Relaxed structures: Fm-3m Th(111) on P63mc AlN(0001)B

3 cells of Th(111) on 4 of AlN(0001)B, with [11-2] along [11-20]; the film is strained by +0.9% and +0.9% in the plane and +0.8% along its normal. The learned potential PET-MAD placed the film on the substrate, for up to three pairs of terminations. DFT then relaxed up to 6 Å on each side of the interface, with the rest of the substrate held and the rest of the film rigid, and the same atoms of each slab alone.

The interface (Al36N36Th12), relaxed in r2SCAN+rVV10:
84
Lattice="6.2031 0 0 3.1016 5.3721 0 0 0 46.08" pbc="T T F"
N 3.1 5.369 6.825
Al 1.361 0.788 7.909
Al 4.839 0.787 7.908
Al 3.099 3.798 7.91
N 3.099 1.789 8.273
Al 6.2 3.582 8.535
N 6.2 1.818 8.742
N 4.672 4.463 8.744
N 7.728 4.463 8.743
Al 3.1 1.791 10.385
Al 6.202 1.767 10.608
Al 4.63 4.489 10.61
Al 7.775 4.49 10.61
N 1.576 0.911 11.134
N 4.624 0.911 11.134
N 3.1 3.551 11.134
N 6.202 3.581 11.152
Al 1.551 0.895 13.037
Al 4.652 0.895 13.037
Al 3.102 3.581 13.037
Al 6.203 3.581 13.037
N 3.102 1.791 13.625
N 6.203 1.791 13.625
N 4.652 4.477 13.625
N 7.754 4.477 13.625
Al 3.102 1.791 15.523
Al 6.203 1.791 15.523
Al 4.652 4.477 15.523
Al 7.754 4.477 15.523
N 1.551 0.895 16.111
N 4.652 0.895 16.111
N 3.102 3.581 16.111
N 6.203 3.581 16.111
Al 1.551 0.895 18.009
Al 4.652 0.895 18.009
Al 3.102 3.581 18.009
Al 6.203 3.581 18.009
N 3.102 1.791 18.597
N 6.203 1.791 18.597
N 4.652 4.477 18.597
N 7.754 4.477 18.597
Al 3.102 1.791 20.495
Al 6.203 1.791 20.495
Al 4.652 4.477 20.495
Al 7.754 4.477 20.495
N 1.551 0.895 21.083
N 4.652 0.895 21.083
N 3.102 3.581 21.083
N 6.203 3.581 21.083
Al 1.551 0.895 22.98
Al 4.652 0.895 22.98
Al 3.102 3.581 22.98
Al 6.203 3.581 22.98
N 3.106 1.793 23.589
N 6.203 1.787 23.569
N 4.649 4.478 23.57
N 7.753 4.476 23.579
Al 3.119 1.799 25.495
Al 6.204 1.775 25.457
Al 4.636 4.486 25.459
Al 7.752 4.474 25.476
N 1.559 0.901 26.039
N 6.184 3.572 26.025
N 4.668 0.88 26.084
N 3.096 3.599 26.09
Al 1.612 0.936 27.919
Al 6.125 3.546 27.888
Al 4.694 0.845 28.009
Al 3.075 3.633 28.019
N 3.152 1.805 28.5
N 6.253 1.795 28.601
N 4.673 4.529 28.604
Th 0.478 0.251 30.713
Th 6.922 3.903 30.729
Th 3.608 2.09 30.826
Th 2.555 0.208 33.72
Th 5.633 2.027 33.675
Th 2.553 3.828 33.748
Th 4.652 0.234 36.567
Th 1.551 2.025 36.567
Th 4.652 3.815 36.567
Th 0.517 0.249 39.328
Th 3.619 2.04 39.328
Th 6.72 3.831 39.328

The strained slab of Fm-3m Th(111) alone (Th12), relaxed in r2SCAN+rVV10:
12
Lattice="6.2031 0 0 3.1016 5.3721 0 0 0 21.6" pbc="T T F"
Th 0.517 0.131 6.555
Th 3.619 1.922 6.554
Th 6.72 3.713 6.555
Th 2.588 0.133 9.404
Th 5.689 1.923 9.404
Th 2.589 3.713 9.404
Th 4.683 0.117 12.265
Th 1.581 1.908 12.265
Th 4.683 3.698 12.265
Th 0.548 0.132 15.026
Th 3.649 1.923 15.026
Th 6.751 3.714 15.026

The interface (Al36N36Th12), relaxed in r2SCAN+rVV10:
84
Lattice="6.2031 0 0 3.1016 5.3721 0 0 0 44.8" pbc="T T F"
Al 1.517 0.88 6.957
Al 4.677 0.877 6.955
Al 3.097 3.615 6.956
N 6.198 1.747 7.21
N 3.099 1.79 7.178
N 4.606 4.501 7.212
N 7.786 4.497 7.21
Al 6.202 1.835 9.066
Al 4.692 4.454 9.067
Al 7.715 4.454 9.066
Al 3.101 1.791 9.189
N 1.55 0.896 9.679
N 4.652 0.895 9.68
N 3.101 3.581 9.679
N 6.204 3.58 9.726
Al 1.551 0.895 11.59
Al 4.652 0.895 11.59
Al 3.102 3.581 11.59
Al 6.203 3.581 11.59
N 3.102 1.791 12.179
N 6.203 1.791 12.179
N 4.652 4.477 12.179
N 7.754 4.477 12.179
Al 3.102 1.791 14.076
Al 6.203 1.791 14.076
Al 4.652 4.477 14.076
Al 7.754 4.477 14.076
N 1.551 0.895 14.665
N 4.652 0.895 14.665
N 3.102 3.581 14.665
N 6.203 3.581 14.665
Al 1.551 0.895 16.562
Al 4.652 0.895 16.562
Al 3.102 3.581 16.562
Al 6.203 3.581 16.562
N 3.102 1.791 17.151
N 6.203 1.791 17.151
N 4.652 4.477 17.151
N 7.754 4.477 17.151
Al 3.102 1.791 19.048
Al 6.203 1.791 19.048
Al 4.652 4.477 19.048
Al 7.754 4.477 19.048
N 1.551 0.895 19.636
N 4.652 0.895 19.636
N 3.102 3.581 19.636
N 6.203 3.581 19.636
Al 1.551 0.895 21.534
Al 4.652 0.895 21.534
Al 3.102 3.581 21.534
Al 6.203 3.581 21.534
N 3.102 1.791 22.122
N 6.203 1.791 22.122
N 4.652 4.477 22.122
N 7.754 4.477 22.122
Al 3.105 1.795 24.02
Al 6.203 1.791 24.004
Al 4.649 4.476 24.018
Al 7.759 4.474 24.021
N 1.55 0.899 24.594
N 4.657 0.896 24.601
N 6.203 3.579 24.595
N 3.104 3.582 24.653
Al 1.531 0.913 26.474
Al 4.678 0.906 26.487
Al 6.198 3.558 26.476
Al 3.111 3.582 26.569
N 3.105 1.742 27.134
N 6.207 1.794 27.121
N 4.698 4.511 27.129
N 7.713 4.494 27.131
Al 3.072 0.001 28.646
Th 7.747 2.757 29.354
Th 3.135 5.319 29.413
Th 4.561 2.646 29.453
Th 6.183 5.361 31.774
Th 6.171 1.778 32.487
Th 3.095 3.565 32.511
Th 2.082 1.784 35.261
Th 5.184 3.574 35.261
Th 8.285 5.365 35.261
Th 1.049 0.008 38.022
Th 4.15 1.799 38.022
Th 7.252 3.59 38.022
